Relaxed structures: P-31m Ta2N(0001) on Pm-3m MgPd(110)

5 cells of Ta2N(0001) on 8 of MgPd(110), with [1-100] along [1-10]; the film is strained by −2.8% and −4.8% in the plane and +4.5% along its normal. The learned potential PET-MAD placed the film on the substrate, for up to three pairs of terminations. DFT then relaxed up to 6 Å on each side of the interface, with the rest of the substrate held and the rest of the film rigid, and the same atoms of each slab alone.

The interface (48 Mg, 45 N, 48 Pd and 90 Ta atoms), relaxed in r2SCAN+rVV10:
231
Lattice="0 8.8875 0 -12.5688 -4.4437 0 0 0 40.96" pbc="T T F"
Mg -9.427 -2.22 6.752
Mg -6.285 -2.22 6.752
Mg -9.427 2.223 6.752
Mg -6.285 2.223 6.752
Mg -3.143 2.223 6.752
Mg -0.001 2.223 6.752
Mg -3.143 6.667 6.752
Mg -0.001 6.667 6.752
Pd -10.997 0.001 6.981
Pd -7.855 0.001 6.981
Pd -4.713 0.001 6.981
Pd -1.571 0.001 6.981
Pd -10.997 4.445 6.981
Pd -7.855 4.445 6.981
Pd -4.713 4.445 6.981
Pd -1.571 4.445 6.981
Pd -10.998 -2.223 9.043
Pd -7.855 -2.223 9.043
Pd -10.998 2.221 9.043
Pd -7.855 2.221 9.043
Pd -4.713 2.221 9.043
Pd -1.571 2.221 9.043
Pd -4.713 6.665 9.043
Pd -1.571 6.665 9.043
Mg -9.427 -0.001 9.078
Mg -6.284 -0.001 9.078
Mg -3.142 -0.001 9.078
Mg -9.427 4.442 9.078
Mg -6.284 4.442 9.078
Mg -3.142 4.442 9.078
Mg 0 4.442 9.078
Mg 0 8.886 9.078
Mg -9.427 -2.222 11.262
Mg -6.284 -2.222 11.262
Pd -10.998 0 11.262
Pd -7.855 0 11.262
Pd -4.713 0 11.262
Pd -1.571 0 11.262
Mg -9.427 2.222 11.262
Mg -6.284 2.222 11.262
Mg -3.142 2.222 11.262
Mg 0 2.222 11.262
Pd -10.998 4.444 11.262
Pd -7.855 4.444 11.262
Pd -4.713 4.444 11.262
Pd -1.571 4.444 11.262
Mg -3.142 6.666 11.262
Mg 0 6.666 11.262
Pd -11.009 -2.216 13.476
Pd -7.86 -2.212 13.467
Mg -9.445 0.007 13.46
Mg -6.274 0.006 13.466
Mg -3.139 0.019 13.482
Mg -0.013 0.012 13.478
Pd -11.001 2.24 13.48
Pd -7.855 2.221 13.473
Pd -4.718 2.237 13.477
Pd -1.569 2.24 13.478
Mg -9.427 4.45 13.473
Mg -6.287 4.452 13.472
Mg -3.14 4.457 13.478
Mg -0.003 4.461 13.483
Pd -4.704 6.676 13.477
Pd -1.578 6.681 13.48
Pd -7.872 0.002 15.618
Mg -9.439 -2.218 15.707
Mg -6.291 -2.212 15.706
Pd -11.001 0.022 15.67
Pd -4.709 0.02 15.669
Pd -1.572 0.044 15.698
Mg -9.427 2.226 15.728
Mg -6.286 2.227 15.736
Mg -3.148 2.265 15.723
Mg -0.009 2.257 15.745
Pd -7.856 4.439 15.658
Pd -11.02 4.461 15.661
Pd -4.709 4.474 15.671
Pd -1.578 4.48 15.686
Mg -3.138 6.7 15.747
Mg -0.014 6.703 15.733
Mg -6.408 0.04 17.832
Mg -12.516 -4.173 17.908
Mg -3.156 -0.14 17.881
Mg -9.295 0.047 17.873
Mg -0.02 4.323 17.872
Mg -9.512 4.367 17.853
Mg -6.211 4.37 17.874
Mg -3.169 4.714 17.904
Pd -7.883 -2.443 17.955
Pd -11.047 2.062 18.005
Pd -4.648 2.073 18.03
Pd -10.798 -2.088 18.078
Pd -7.859 2.347 18.06
Pd -1.849 2.323 18.109
Pd -4.927 6.774 18.056
Pd -1.259 6.816 18.181
Ta -10.289 -3.276 20.436
Ta -7.834 -1.683 20.404
Ta -7.761 1.143 20.436
Ta -0.286 2.602 20.38
Ta -10.338 2.718 20.404
Ta -5.383 2.67 20.448
Ta -7.868 4.121 20.435
Ta -5.218 5.54 20.419
Ta -2.853 7.022 20.418
Ta -10.436 -0.366 20.5
Ta -5.271 -0.395 20.451
Ta -2.705 1.08 20.451
Ta -0.225 5.56 20.46
Ta -2.811 3.94 20.596
Ta -0.349 8.416 20.6
N -9.48 1.186 21.649
N -6.96 5.635 21.633
N -11.991 -3.297 21.682
N -4.447 1.145 21.668
N -1.942 5.557 21.686
Ta -11.147 -1.791 22.926
Ta -6.113 -1.807 22.922
Ta -8.627 -0.294 22.94
Ta -3.591 -0.33 22.944
Ta -8.624 2.661 22.919
Ta -6.109 4.136 22.926
Ta -11.12 1.191 22.968
Ta -6.103 1.158 22.966
Ta -1.076 1.173 22.982
Ta -3.611 2.605 22.956
Ta -11.135 4.149 22.973
Ta -1.078 4.123 22.983
Ta -8.608 5.628 22.95
Ta -3.59 5.595 22.991
Ta -1.096 7.059 22.951
N -9.46 -1.775 24.228
N -11.958 -0.32 24.244
N -6.946 -0.333 24.234
N -1.915 -0.334 24.245
N -11.974 2.664 24.248
N -6.945 2.665 24.226
N -9.445 4.127 24.234
N -4.439 4.103 24.245
N -4.437 7.1 24.241
N -1.922 2.652 24.259
Ta -10.29 -3.267 25.507
Ta -7.785 -1.79 25.54
Ta -10.299 -0.316 25.541
Ta -5.277 -0.325 25.546
Ta -7.78 1.169 25.503
Ta -2.751 1.163 25.522
Ta -5.279 2.648 25.545
Ta -10.292 2.659 25.546
Ta -7.788 4.124 25.541
Ta -5.269 5.608 25.512
Ta -0.234 5.617 25.519
Ta -2.761 7.093 25.547
Ta -0.245 8.569 25.546
Ta -0.24 2.656 25.552
Ta -2.765 4.119 25.552
N -11.944 -3.277 26.78
N -9.43 1.167 26.78
N -4.403 1.167 26.78
N -6.917 5.611 26.78
N -1.889 5.611 26.78
Ta -11.11 -1.802 28.044
Ta -6.083 -1.802 28.044
Ta -8.594 -0.308 28.038
Ta -3.566 -0.308 28.038
Ta -8.597 2.642 28.044
Ta -3.569 2.642 28.044
Ta -11.107 4.136 28.038
Ta -6.08 4.136 28.038
Ta -1.052 4.136 28.038
Ta -1.055 7.086 28.044
Ta -11.105 1.168 28.056
Ta -6.078 1.168 28.056
Ta -1.05 1.168 28.056
Ta -8.591 5.612 28.056
Ta -3.564 5.611 28.056
N -9.425 -1.783 29.353
N -11.938 -0.322 29.353
N -6.911 -0.322 29.353
N -1.883 -0.322 29.353
N -11.939 2.66 29.353
N -6.911 2.66 29.353
N -1.884 2.66 29.353
N -9.425 4.122 29.353
N -4.397 4.122 29.353
N -4.397 7.104 29.353
Ta -10.257 -3.279 30.632
Ta -7.743 1.165 30.632
Ta -2.715 1.165 30.632
Ta -5.229 5.609 30.632
Ta -0.202 5.609 30.632
Ta -7.746 -1.8 30.66
Ta -10.259 -0.314 30.665
Ta -5.232 -0.314 30.665
Ta -10.259 2.644 30.66
Ta -5.232 2.644 30.66
Ta -0.204 2.644 30.66
Ta -7.745 4.13 30.665
Ta -2.718 4.13 30.665
Ta -2.718 7.087 30.66
Ta -0.204 8.574 30.665
N -11.926 -3.274 31.869
N -9.412 1.17 31.869
N -4.384 1.17 31.869
N -6.898 5.614 31.869
N -1.871 5.614 31.869
Ta -11.051 -1.779 33.166
Ta -6.023 -1.779 33.166
Ta -8.535 -0.319 33.171
Ta -3.507 -0.319 33.171
Ta -11.08 1.174 33.225
Ta -6.053 1.174 33.225
Ta -1.025 1.174 33.225
Ta -8.537 2.664 33.166
Ta -3.509 2.664 33.166
Ta -11.049 4.125 33.171
Ta -6.021 4.125 33.171
Ta -0.994 4.125 33.171
Ta -8.567 5.618 33.225
Ta -3.539 5.618 33.225
Ta -0.996 7.108 33.166
N -9.364 -1.782 34.204
N -11.874 -0.32 34.206
N -6.847 -0.32 34.206
N -1.819 -0.32 34.206
N -11.878 2.662 34.204
N -6.851 2.662 34.204
N -1.823 2.662 34.204
N -9.361 4.124 34.206
N -4.333 4.124 34.206
N -4.337 7.106 34.204

The strained slab of P-31m Ta2N(0001) alone (45 N and 90 Ta atoms), relaxed in r2SCAN+rVV10:
135
Lattice="0 8.8875 0 -12.5688 -4.4437 0 0 0 26.88" pbc="T T F"
Ta -10.335 -3.246 6.596
Ta -7.824 1.193 6.595
Ta -2.796 1.193 6.594
Ta -5.308 5.628 6.596
Ta -0.281 5.629 6.594
Ta -7.934 -1.717 6.675
Ta -10.454 -0.361 6.691
Ta -5.43 -0.364 6.693
Ta -10.458 2.726 6.681
Ta -5.424 2.723 6.674
Ta -0.392 2.722 6.669
Ta -7.945 4.082 6.693
Ta -2.91 4.077 6.691
Ta -2.913 7.163 6.676
Ta -0.409 8.527 6.697
N -12.028 -3.254 7.832
N -9.515 1.189 7.832
N -4.487 1.187 7.832
N -7.001 5.632 7.832
N -1.972 5.631 7.832
Ta -11.167 -1.79 9.106
Ta -6.139 -1.791 9.105
Ta -8.653 -0.277 9.108
Ta -3.625 -0.278 9.106
Ta -11.149 1.188 9.148
Ta -6.122 1.188 9.147
Ta -1.094 1.19 9.147
Ta -8.653 2.653 9.105
Ta -3.626 2.652 9.105
Ta -11.166 4.168 9.106
Ta -6.139 4.167 9.108
Ta -1.111 4.167 9.108
Ta -8.636 5.632 9.147
Ta -3.608 5.63 9.147
Ta -1.11 7.097 9.103
N -9.488 -1.758 10.402
N -12 -0.309 10.403
N -6.972 -0.31 10.402
N -1.945 -0.31 10.401
N -12.001 2.686 10.401
N -6.974 2.685 10.402
N -1.947 2.686 10.402
N -9.486 4.135 10.402
N -4.459 4.134 10.402
N -4.459 7.129 10.401
Ta -10.316 -3.257 11.679
Ta -7.81 -1.77 11.7
Ta -10.327 -0.303 11.704
Ta -5.299 -0.303 11.703
Ta -7.802 1.187 11.679
Ta -2.775 1.187 11.679
Ta -10.324 2.674 11.7
Ta -5.297 2.674 11.7
Ta -0.269 2.674 11.701
Ta -7.813 4.141 11.703
Ta -2.786 4.141 11.704
Ta -5.288 5.631 11.679
Ta -0.261 5.631 11.679
Ta -2.783 7.118 11.7
Ta -0.272 8.584 11.703
N -11.98 -3.254 12.939
N -9.466 1.19 12.939
N -4.439 1.19 12.939
N -6.952 5.633 12.939
N -1.925 5.633 12.939
Ta -11.146 -1.779 14.203
Ta -6.119 -1.779 14.203
Ta -8.629 -0.285 14.197
Ta -3.602 -0.285 14.197
Ta -11.141 1.191 14.215
Ta -6.113 1.191 14.215
Ta -1.086 1.191 14.215
Ta -8.632 2.665 14.203
Ta -3.605 2.665 14.203
Ta -11.143 4.159 14.197
Ta -6.116 4.159 14.197
Ta -1.088 4.159 14.197
Ta -8.627 5.635 14.215
Ta -3.599 5.635 14.215
Ta -1.091 7.109 14.203
N -9.46 -1.76 15.512
N -11.974 -0.299 15.512
N -6.947 -0.299 15.512
N -1.919 -0.299 15.512
N -11.974 2.683 15.512
N -6.947 2.683 15.512
N -1.919 2.683 15.512
N -9.46 4.145 15.512
N -4.433 4.145 15.512
N -4.433 7.127 15.512
Ta -10.292 -3.256 16.791
Ta -7.781 -1.777 16.819
Ta -10.295 -0.291 16.824
Ta -5.267 -0.291 16.824
Ta -7.779 1.188 16.791
Ta -2.751 1.188 16.791
Ta -10.295 2.667 16.819
Ta -5.268 2.667 16.819
Ta -0.24 2.667 16.819
Ta -7.781 4.153 16.824
Ta -2.754 4.153 16.824
Ta -5.265 5.632 16.791
Ta -0.237 5.632 16.791
Ta -2.754 7.11 16.819
Ta -0.24 8.597 16.824
N -11.961 -3.251 18.028
N -9.448 1.193 18.028
N -4.42 1.193 18.028
N -6.934 5.637 18.028
N -1.906 5.637 18.028
Ta -11.086 -1.756 19.326
Ta -6.059 -1.756 19.326
Ta -8.571 -0.296 19.33
Ta -3.543 -0.296 19.33
Ta -8.573 2.687 19.326
Ta -3.545 2.687 19.326
Ta -11.084 4.148 19.33
Ta -6.057 4.148 19.33
Ta -1.03 4.148 19.33
Ta -1.031 7.131 19.326
Ta -11.116 1.197 19.385
Ta -6.089 1.197 19.385
Ta -1.061 1.197 19.385
Ta -8.602 5.641 19.385
Ta -3.575 5.641 19.385
N -9.4 -1.759 20.363
N -11.91 -0.297 20.365
N -6.883 -0.297 20.365
N -1.855 -0.297 20.365
N -11.914 2.685 20.363
N -6.886 2.685 20.363
N -1.859 2.685 20.363
N -9.396 4.147 20.365
N -4.369 4.147 20.365
N -4.373 7.129 20.363

The interface (48 Mg, 45 N, 48 Pd and 90 Ta atoms), relaxed in r2SCAN+rVV10:
231
Lattice="0 8.8875 0 -12.5688 -4.4437 0 0 0 40.96" pbc="T T F"
Mg -9.427 -2.22 6.684
Mg -6.285 -2.22 6.684
Mg -9.427 2.223 6.684
Mg -6.285 2.223 6.684
Mg -3.143 2.223 6.684
Mg -0.001 2.223 6.684
Mg -3.143 6.667 6.684
Mg -0.001 6.667 6.684
Pd -10.997 0.001 6.913
Pd -7.855 0.001 6.913
Pd -4.713 0.001 6.913
Pd -1.571 0.001 6.913
Pd -10.997 4.445 6.913
Pd -7.855 4.445 6.913
Pd -4.713 4.445 6.913
Pd -1.571 4.445 6.913
Pd -10.998 -2.223 8.975
Pd -7.855 -2.223 8.975
Mg -9.427 -0.001 9.01
Mg -6.284 -0.001 9.01
Mg -3.142 -0.001 9.01
Pd -10.998 2.221 8.975
Pd -7.855 2.221 8.975
Pd -4.713 2.221 8.975
Pd -1.571 2.221 8.975
Mg -9.427 4.442 9.01
Mg -6.284 4.442 9.01
Mg -3.142 4.442 9.01
Mg 0 4.442 9.01
Pd -4.713 6.665 8.975
Pd -1.571 6.665 8.975
Mg 0 8.886 9.01
Mg -9.427 -2.222 11.194
Mg -6.284 -2.222 11.194
Pd -10.998 0 11.194
Pd -7.855 0 11.194
Pd -4.713 0 11.194
Pd -1.571 0 11.194
Mg -9.427 2.222 11.194
Mg -6.284 2.222 11.194
Mg -3.142 2.222 11.194
Mg 0 2.222 11.194
Pd -10.998 4.444 11.194
Pd -7.855 4.444 11.194
Pd -4.713 4.444 11.194
Pd -1.571 4.444 11.194
Mg -3.142 6.666 11.194
Mg 0 6.666 11.194
Pd -11.01 -2.231 13.404
Pd -7.854 -2.231 13.407
Mg -9.428 -0.011 13.423
Mg -6.287 -0.013 13.392
Mg -3.151 -0.003 13.4
Pd -10.975 2.205 13.397
Pd -7.869 2.21 13.411
Pd -4.727 2.213 13.405
Pd -1.546 2.202 13.398
Mg -12.556 4.432 13.403
Mg -9.434 4.437 13.41
Mg -6.297 4.435 13.426
Mg -3.135 4.429 13.393
Mg -0.007 4.441 13.398
Pd -4.716 6.646 13.403
Pd -1.589 6.658 13.395
Mg -9.439 -2.218 15.622
Pd -11.045 -0.004 15.603
Pd -7.824 -0.013 15.602
Pd -4.741 0.018 15.593
Pd -1.567 -0.025 15.576
Mg -12.519 2.233 15.575
Mg -6.347 2.219 15.646
Mg -3.075 2.222 15.587
Pd -7.909 4.447 15.622
Pd -4.679 4.413 15.589
Pd -11.005 4.465 15.634
Pd -1.573 4.479 15.608
Mg -3.205 6.676 15.641
Mg -9.442 2.231 15.696
Mg -0.018 2.245 15.689
Mg -6.274 6.65 15.663
Mg -9.447 0.073 17.664
Pd -4.642 2.287 17.654
Mg -6.22 4.363 17.711
Pd -1.493 6.787 17.655
Mg -3.146 -0.091 17.785
Mg -0.114 0.211 17.784
Pd -7.951 -2.275 17.855
Pd -10.785 -2.132 17.937
Mg -6.288 0.026 17.87
Mg -9.504 4.319 17.904
Mg -0.042 4.323 17.882
Mg -3.155 4.632 17.866
Pd -4.772 6.751 18.049
Pd -11.276 2.279 18.056
Pd -7.721 2.265 18.122
Pd -1.76 2.324 18.051
N -4.054 0.964 19.329
N -1.466 5.312 19.273
N -11.447 -3.667 19.39
N -6.532 5.415 19.421
N -8.931 0.833 19.468
Ta -12.375 -2.105 20.372
Ta -9.839 2.352 20.419
Ta -4.812 2.468 20.446
Ta -2.319 6.85 20.362
Ta -7.314 -1.988 20.505
Ta -9.953 -0.579 20.527
Ta -4.816 -0.503 20.507
Ta -2.316 0.964 20.491
Ta -7.406 3.923 20.492
Ta -2.305 3.915 20.545
Ta -4.822 5.388 20.533
Ta -12.391 0.949 20.566
Ta -12.436 3.867 20.577
Ta -7.317 0.911 20.66
Ta -9.866 5.365 20.654
N -8.968 -1.996 21.814
N -11.463 2.419 21.794
N -1.402 2.419 21.771
N -6.443 2.466 21.788
N -3.914 6.883 21.76
Ta -8.097 -0.531 23.025
Ta -3.044 -0.529 22.974
Ta -10.587 0.947 23.014
Ta -5.558 0.968 23.025
Ta -0.526 0.951 22.993
Ta -3.062 2.429 23.044
Ta -10.603 3.892 23.008
Ta -5.569 3.926 22.998
Ta -0.536 3.896 22.988
Ta -8.08 5.401 23.035
Ta -3.037 5.407 22.99
Ta -5.574 6.886 23.032
Ta -10.613 -2.014 23.084
Ta -8.093 2.446 23.062
Ta -0.55 6.866 23.074
N -11.443 -3.517 24.326
N -11.445 -0.508 24.327
N -6.409 -0.515 24.32
N -8.925 0.945 24.328
N -3.888 0.931 24.318
N -8.93 3.932 24.33
N -3.894 3.933 24.312
N -6.403 5.39 24.319
N -1.385 5.367 24.321
N -1.385 8.377 24.317
Ta -12.274 -2.008 25.602
Ta -7.246 -2.008 25.602
Ta -9.752 -0.535 25.616
Ta -4.725 -0.535 25.616
Ta -12.266 0.96 25.615
Ta -7.238 0.96 25.615
Ta -2.211 0.96 25.615
Ta -9.76 2.436 25.602
Ta -4.732 2.436 25.602
Ta -12.266 3.909 25.616
Ta -7.238 3.908 25.616
Ta -2.211 3.909 25.616
Ta -9.752 5.404 25.615
Ta -4.724 5.404 25.615
Ta -2.218 6.88 25.602
N -8.918 -2.009 26.877
N -11.432 2.435 26.877
N -6.405 2.435 26.877
N -1.377 2.435 26.877
N -3.891 6.879 26.877
Ta -8.084 -0.533 28.14
Ta -3.057 -0.533 28.14
Ta -10.595 0.96 28.135
Ta -5.568 0.96 28.135
Ta -0.54 0.96 28.135
Ta -10.598 3.91 28.14
Ta -5.571 3.91 28.14
Ta -0.543 3.91 28.14
Ta -8.082 5.404 28.135
Ta -3.054 5.404 28.135
Ta -10.593 -2.008 28.153
Ta -8.079 2.436 28.153
Ta -3.052 2.436 28.153
Ta -5.566 6.88 28.153
Ta -0.538 6.88 28.153
N -11.425 -3.497 29.445
N -11.428 -0.514 29.443
N -6.4 -0.514 29.443
N -8.911 0.947 29.445
N -3.884 0.947 29.445
N -8.914 3.93 29.443
N -3.886 3.93 29.443
N -6.398 5.391 29.445
N -1.37 5.391 29.445
N -1.372 8.374 29.443
Ta -12.258 -2.01 30.73
Ta -7.23 -2.01 30.73
Ta -9.744 2.434 30.73
Ta -4.716 2.434 30.73
Ta -2.203 6.878 30.73
Ta -9.745 -0.536 30.75
Ta -4.717 -0.536 30.75
Ta -12.261 0.956 30.766
Ta -7.233 0.956 30.766
Ta -2.205 0.956 30.766
Ta -12.258 3.908 30.75
Ta -7.231 3.908 30.75
Ta -2.203 3.908 30.75
Ta -9.747 5.399 30.766
Ta -4.719 5.399 30.766
N -8.898 -2.007 31.977
N -11.412 2.437 31.977
N -6.384 2.437 31.977
N -1.357 2.437 31.977
N -3.87 6.881 31.977
Ta -10.576 -1.982 33.316
Ta -8.04 -0.508 33.251
Ta -3.012 -0.508 33.251
Ta -10.535 0.959 33.266
Ta -5.507 0.959 33.266
Ta -0.48 0.959 33.266
Ta -8.063 2.462 33.316
Ta -3.035 2.462 33.316
Ta -10.553 3.936 33.251
Ta -5.526 3.936 33.251
Ta -0.498 3.936 33.251
Ta -8.021 5.403 33.266
Ta -2.994 5.403 33.266
Ta -5.549 6.906 33.316
Ta -0.521 6.906 33.316
N -11.388 -0.488 34.295
N -6.36 -0.488 34.295
N -8.874 3.956 34.295
N -3.846 3.956 34.295
N -1.333 8.4 34.295

The strained slab of P-31m Ta2N(0001) alone (45 N and 90 Ta atoms), relaxed in r2SCAN+rVV10:
135
Lattice="0 8.8875 0 -12.5688 -4.4437 0 0 0 28" pbc="T T F"
N -11.491 -3.524 6.603
N -8.977 0.92 6.603
N -3.95 0.92 6.603
N -6.464 5.364 6.603
N -1.436 5.364 6.603
Ta -12.268 -2.041 7.653
Ta -7.241 -2.041 7.653
Ta -9.826 -0.517 7.667
Ta -4.799 -0.517 7.667
Ta -12.334 0.899 7.706
Ta -7.307 0.899 7.706
Ta -2.28 0.9 7.706
Ta -9.755 2.402 7.653
Ta -4.727 2.403 7.653
Ta -12.34 3.926 7.668
Ta -7.313 3.926 7.667
Ta -2.285 3.926 7.668
Ta -9.821 5.343 7.706
Ta -4.793 5.343 7.706
Ta -2.213 6.846 7.653
N -8.945 -2.026 8.929
N -11.459 2.418 8.929
N -6.431 2.418 8.929
N -1.404 2.418 8.929
N -3.918 6.862 8.929
Ta -8.099 -0.544 10.136
Ta -3.072 -0.544 10.136
Ta -10.602 0.935 10.142
Ta -5.574 0.935 10.143
Ta -0.547 0.935 10.142
Ta -10.613 3.9 10.136
Ta -5.585 3.9 10.136
Ta -0.558 3.9 10.136
Ta -8.088 5.379 10.143
Ta -3.061 5.379 10.142
Ta -10.615 -2.032 10.165
Ta -8.101 2.412 10.165
Ta -3.073 2.412 10.166
Ta -5.587 6.856 10.165
Ta -0.56 6.856 10.165
N -11.448 -3.52 11.444
N -11.45 -0.538 11.443
N -6.422 -0.538 11.443
N -8.934 0.924 11.444
N -3.907 0.924 11.444
N -8.936 3.906 11.443
N -3.909 3.906 11.443
N -6.42 5.368 11.444
N -1.393 5.368 11.444
N -1.395 8.35 11.443
Ta -12.287 -2.028 12.725
Ta -7.26 -2.028 12.725
Ta -9.766 -0.555 12.739
Ta -4.738 -0.555 12.739
Ta -12.28 0.94 12.738
Ta -7.252 0.94 12.738
Ta -2.224 0.94 12.738
Ta -9.774 2.416 12.725
Ta -4.746 2.416 12.725
Ta -12.28 3.889 12.739
Ta -7.252 3.889 12.739
Ta -2.225 3.889 12.739
Ta -9.766 5.384 12.738
Ta -4.738 5.384 12.738
Ta -2.232 6.86 12.725
N -8.932 -2.028 14
N -11.446 2.415 14
N -6.418 2.415 14
N -1.391 2.415 14
N -3.905 6.859 14
Ta -10.607 -2.027 15.276
Ta -8.098 -0.553 15.263
Ta -3.071 -0.553 15.263
Ta -10.609 0.941 15.258
Ta -5.582 0.941 15.258
Ta -0.554 0.941 15.258
Ta -8.093 2.416 15.276
Ta -3.066 2.416 15.276
Ta -10.612 3.891 15.263
Ta -5.584 3.891 15.263
Ta -0.557 3.891 15.263
Ta -8.095 5.384 15.258
Ta -3.068 5.384 15.258
Ta -5.579 6.86 15.276
Ta -0.552 6.86 15.276
N -11.439 -3.517 16.568
N -11.441 -0.533 16.566
N -6.414 -0.533 16.566
N -8.925 0.927 16.568
N -3.898 0.927 16.568
N -8.928 3.91 16.566
N -3.9 3.91 16.566
N -6.412 5.371 16.568
N -1.384 5.371 16.568
N -1.386 8.354 16.566
Ta -12.272 -2.03 17.852
Ta -7.244 -2.03 17.852
Ta -9.758 -0.556 17.873
Ta -4.731 -0.556 17.873
Ta -12.274 0.936 17.889
Ta -7.247 0.936 17.889
Ta -2.219 0.936 17.889
Ta -9.758 2.414 17.852
Ta -4.73 2.414 17.852
Ta -12.272 3.888 17.873
Ta -7.245 3.888 17.873
Ta -2.217 3.888 17.873
Ta -9.76 5.38 17.889
Ta -4.733 5.38 17.889
Ta -2.216 6.858 17.852
N -8.912 -2.027 19.1
N -11.425 2.417 19.1
N -6.398 2.417 19.1
N -1.37 2.417 19.1
N -3.884 6.861 19.1
Ta -10.59 -2.002 20.439
Ta -8.053 -0.528 20.374
Ta -3.026 -0.528 20.374
Ta -10.549 0.939 20.389
Ta -5.521 0.939 20.389
Ta -0.494 0.939 20.389
Ta -8.076 2.442 20.439
Ta -3.049 2.442 20.439
Ta -10.567 3.916 20.374
Ta -5.54 3.916 20.374
Ta -0.512 3.916 20.374
Ta -8.035 5.383 20.389
Ta -3.007 5.383 20.389
Ta -5.563 6.886 20.439
Ta -0.535 6.886 20.439
N -11.402 -0.508 21.418
N -6.374 -0.508 21.418
N -8.888 3.936 21.418
N -3.86 3.936 21.418
N -1.346 8.38 21.418
